Relaxed structures from a DFT study of the reaction O-H* + MoO2Cl2 → O-MoO2Cl* + HCl (first ligand exchange) on hydroxylated monoclinic HfO2(-111), with 2.3 terminal OH and 2.3 bridging OH per nm²

They can include metastable forms and reference structures, such as a clean host or a free molecule. Learned potentials proposed many of the starting structures, and made any amorphous part.

A slab (ClH11Hf36MoO80), relaxed in r2SCAN+rVV10 with the first 45 atoms held:
129
Lattice="11.8704 0 0 -4.9449 11.0328 0 0 0 30" pbc="T T F"
H 5.751 0.775 6.004
H 0.148 4.439 6
H 6.411 8.122 6.001
O 6.536 0.742 6.556
O 0.933 4.409 6.553
O 7.196 8.091 6.554
H 7.313 2.317 6.789
H 1.708 5.995 6.787
H -3.897 9.674 6.787
O 7.827 3.063 7.194
O 2.221 6.74 7.193
O -3.384 10.418 7.194
O 10.59 0.437 7.717
O 4.985 4.115 7.717
O -0.62 7.793 7.717
O 4.18 0.523 7.891
O -1.425 4.201 7.891
O 4.84 7.878 7.891
O 1.743 1.992 8.309
Hf 9.5 2.307 8.263
O 8.008 5.67 8.308
Hf 3.895 5.984 8.263
O 2.403 9.348 8.307
Hf -1.71 9.662 8.263
Hf 6.26 0.164 8.485
O 8.253 0.694 8.528
Hf 3.756 2.563 8.468
Hf 0.655 3.841 8.484
O 2.648 4.372 8.528
Hf -1.849 6.241 8.467
Hf 6.92 7.519 8.484
O -2.957 8.05 8.527
Hf 4.416 9.918 8.467
Hf 0.508 0.409 8.787
Hf 6.774 4.087 8.787
Hf 1.168 7.764 8.787
O 5.817 2.116 9.188
O 0.213 5.793 9.187
O 6.478 9.47 9.187
O -0.556 2.245 9.378
O 5.71 5.923 9.378
O 0.104 9.6 9.378
O 8.502 3.201 9.728
O 2.897 6.879 9.728
O -2.708 10.556 9.728
O 3.697 2.762 10.43
O -1.909 6.447 10.436
O 4.364 10.123 10.435
O 6.609 0.143 10.792
O 1.007 3.824 10.782
O 7.283 7.513 10.801
O 0.209 0.293 10.943
O 6.471 3.98 10.936
O 0.86 7.661 10.945
Hf 5.494 1.978 11.292
Hf -0.115 5.655 11.299
Hf 6.148 9.334 11.292
Hf -0.267 2.276 11.542
Hf 5.997 5.959 11.543
O 4.222 0.414 11.613
O -1.382 4.084 11.603
O 4.885 7.771 11.601
Hf 0.385 9.636 11.593
O 9.63 1.67 11.676
Hf 8.513 3.483 11.749
O 4.025 5.367 11.673
Hf 2.9 7.18 11.749
O -1.596 9.033 11.696
Hf -2.684 10.858 11.749
Hf 8.356 0.116 11.986
Hf 2.758 3.808 11.969
Hf -2.834 7.452 11.999
O 1.776 1.794 12.35
O 8.035 5.461 12.355
O 2.427 9.158 12.352
O 7.232 1.945 12.495
O 1.631 5.638 12.488
O -3.974 9.313 12.541
O 4.556 3.015 12.832
O -1.07 6.647 12.859
O 5.21 10.33 12.859
O -0.276 2.544 13.567
O 5.998 6.248 13.577
O 0.357 9.89 13.623
O 8.805 3.493 13.905
O 3.216 7.2 13.906
O 2.425 3.693 14.048
O -2.376 10.891 13.952
O -3.188 7.325 14.112
O 3.094 11.026 14.08
Hf 1.477 1.706 14.498
Hf 7.743 5.336 14.49
Hf 2.108 9.041 14.497
Hf -3.626 9.313 14.704
O 5.597 1.417 14.773
Hf 7.594 1.922 14.818
Hf 4.498 3.255 14.789
O -0.001 5.044 14.756
Hf 1.989 5.609 14.801
O 6.291 8.756 14.847
Hf 5.147 10.571 14.819
Hf -1.1 6.825 14.856
O 0.246 0.103 14.954
Hf -1.261 3.442 15.042
O 6.515 3.779 14.982
Hf 4.994 7.153 15.035
O 0.909 7.433 14.951
Hf -0.599 10.916 15.172
O 9.678 1.555 15.414
O 4.068 5.269 15.406
O -1.575 8.86 15.396
O 3.259 1.767 15.519
O -2.363 5.272 15.55
O 3.929 9.012 15.552
O 0.426 2.701 16.093
O 6.672 6.339 16.112
O 1.158 10.057 16.077
H 0.941 3.448 16.501
H 7.179 6.965 16.645
H 1.65 10.766 16.556
O 7.332 1.379 16.749
O 1.717 4.993 16.716
O -3.701 9.029 16.851
O -1.3 10.689 17.205
H 8.105 1.374 17.319
H 2.488 4.962 17.289
Cl -0.85 7.106 17.638
Mo -2.059 9.131 17.57
O -2.317 9.156 19.232

A slab (ClH11Hf36MoO80), relaxed in r2SCAN+rVV10 with the first 45 atoms held:
129
Lattice="11.8704 0 0 -4.9449 11.0328 0 0 0 30" pbc="T T F"
H 5.751 0.775 6.004
H 0.148 4.439 6
H 6.411 8.122 6.001
O 6.536 0.742 6.556
O 0.933 4.409 6.553
O 7.196 8.091 6.554
H 7.313 2.317 6.789
H 1.708 5.995 6.787
H -3.897 9.674 6.787
O 7.827 3.063 7.194
O 2.221 6.74 7.193
O -3.384 10.418 7.194
O 10.59 0.437 7.717
O 4.985 4.115 7.717
O -0.62 7.793 7.717
O 4.18 0.523 7.891
O -1.425 4.201 7.891
O 4.84 7.878 7.891
O 1.743 1.992 8.309
Hf 9.5 2.307 8.263
O 8.008 5.67 8.308
Hf 3.895 5.984 8.263
O 2.403 9.348 8.307
Hf -1.71 9.662 8.263
Hf 6.26 0.164 8.485
O 8.253 0.694 8.528
Hf 3.756 2.563 8.468
Hf 0.655 3.841 8.484
O 2.648 4.372 8.528
Hf -1.849 6.241 8.467
Hf 6.92 7.519 8.484
O -2.957 8.05 8.527
Hf 4.416 9.918 8.467
Hf 0.508 0.409 8.787
Hf 6.774 4.087 8.787
Hf 1.168 7.764 8.787
O 5.817 2.115 9.188
O 0.213 5.793 9.187
O 6.478 9.47 9.187
O -0.555 2.245 9.378
O 5.71 5.923 9.378
O 0.105 9.6 9.378
O 8.502 3.201 9.729
O 2.897 6.879 9.728
O -2.708 10.556 9.728
O 3.704 2.778 10.431
O -1.903 6.456 10.432
O 4.367 10.13 10.44
O 6.622 0.143 10.796
O 1.011 3.826 10.778
O 7.274 7.526 10.798
O 0.209 0.293 10.949
O 6.467 3.983 10.942
O 0.861 7.656 10.939
Hf 5.498 1.98 11.293
Hf -0.112 5.654 11.292
Hf 6.138 9.342 11.315
Hf -0.264 2.28 11.542
Hf 0.391 9.636 11.541
O 4.219 0.416 11.584
O -1.382 4.091 11.593
Hf 5.994 5.975 11.573
O 4.874 7.767 11.589
O 9.636 1.671 11.693
Hf 8.511 3.492 11.739
O 4.032 5.359 11.703
O -1.597 9.041 11.679
Hf -2.694 10.858 11.747
Hf 2.908 7.167 11.759
Hf 8.378 0.107 12.005
Hf 2.757 3.799 11.978
Hf -2.849 7.472 11.98
O 1.78 1.802 12.344
O 8.036 5.482 12.318
O 2.425 9.139 12.359
O 7.24 1.954 12.495
O 1.627 5.624 12.493
O -3.983 9.302 12.567
O 4.545 2.992 12.841
O -1.066 6.676 12.849
O 5.208 10.289 12.901
O -0.257 2.578 13.559
O 6.03 6.331 13.613
O 0.362 9.914 13.565
O 8.814 3.54 13.887
O 3.204 7.156 13.938
O -2.371 10.895 13.902
O 8.018 0.01 14.083
O 2.442 3.674 14.079
O -3.181 7.343 14.096
Hf 1.475 1.697 14.493
Hf 7.769 5.346 14.455
Hf 2.109 9.029 14.487
O 5.592 1.397 14.747
O 0.004 5.08 14.728
Hf -3.561 9.308 14.749
Hf 7.587 1.943 14.785
Hf 4.493 3.207 14.803
Hf 1.985 5.602 14.812
Hf -1.108 6.885 14.811
O 0.262 0.105 14.866
O 6.507 3.763 14.947
Hf 5.116 10.64 14.908
Hf -1.25 3.487 15.025
O 0.891 7.452 14.999
Hf -0.588 10.84 15.05
O 6.304 8.778 15.142
Hf 4.966 7.123 15.169
O 9.654 1.625 15.367
O -1.577 8.93 15.383
O 3.876 9.025 15.443
O 4.076 5.227 15.45
O 3.261 1.666 15.573
O -2.32 5.322 15.554
O 6.799 6.219 16.05
O 0.419 2.711 16.085
O 1.078 10.069 16.09
H 0.934 3.448 16.507
H 1.603 10.812 16.492
O 7.329 1.338 16.714
O 1.692 5.023 16.735
H 6.681 5.758 16.884
O -3.825 9.06 16.89
O 5.557 10.51 17.101
H 8.125 1.262 17.249
H 2.461 5.015 17.311
O 5.234 7.688 17.313
Mo 6.369 9.027 17.485
Cl 6.66 9.097 19.723
